Relaxed structures: BaPbAsI

Superlattices of BaPbAsI and BaSnAsI were built with (001) interfaces. Each has n planes of Pb and then n of Sn, and n was varied. Indices refer to the conventional cell of the ordered crystal (Pmm2). Each stands free: its atoms and lattice relaxed, so the two kinds of layer share one in-plane lattice. The two pure crystals are given unstrained, in the same structure.

Ba2SnPbAs2I2 (Pmm2), 2 + 2 superlattice, unstable to distortion according to a learned potential, relaxed in PBE (VASP):
{"group": "Pmm2", "cell": {"a": 4.438, "b": 5.462, "c": 33.73}, "sites": [["As", "1b", 0, 0.5, 0.1727], ["As", "1b", 0, 0.5, 0.4213], ["As", "1b", 0, 0.5, 0.6684], ["As", "1b", 0, 0.5, 0.9203], ["Ba", "1a", 0, 0, 0.1227], ["Ba", "1a", 0, 0, 0.3711], ["Ba", "1a", 0, 0, 0.6189], ["Ba", "1a", 0, 0, 0.8708], ["I", "1c", 0.5, 0, 0.048], ["I", "1c", 0.5, 0, 0.2966], ["I", "1c", 0.5, 0, 0.5442], ["I", "1c", 0.5, 0, 0.7961], ["Pb", "1d", 0.5, 0.5, 0.7202], ["Pb", "1d", 0.5, 0.5, 0.9721], ["Sn", "1d", 0.5, 0.5, 0.222], ["Sn", "1d", 0.5, 0.5, 0.4706]]}
